Relaxed crystal structures

NiCu2H (P4/nmm), relaxed in r2SCAN:
{"group": "P4/nmm", "origin": 2, "cell": {"a": 2.539, "c": 10.961}, "sites": [["Ni", "2c", 0.25, 0.25, 0.0895], ["Cu", "2c", 0.25, 0.25, 0.4192], ["Cu", "2c", 0.25, 0.25, 0.7418], ["H", "2c", 0.25, 0.25, 0.9205]]}

ErNiCu (Imma), relaxed in r2SCAN:
{"group": "Imma", "cell": {"a": 5.001, "b": 5.153, "c": 7.158}, "sites": [["Er", "4e", 0, 0.25, 0.6259], ["Ni", "4a", 0, 0, 0], ["Cu", "4c", 0.25, 0.25, 0.25]]}

LaNi2Cu3 (P6/mmm), relaxed in r2SCAN:
{"group": "P6/mmm", "cell": {"a": 5.007, "c": 4.05}, "sites": [["La", "1a", 0, 0, 0], ["Ni", "2c", "1/3", "2/3", 0], ["Cu", "3g", 0.5, 0, 0.5]]}
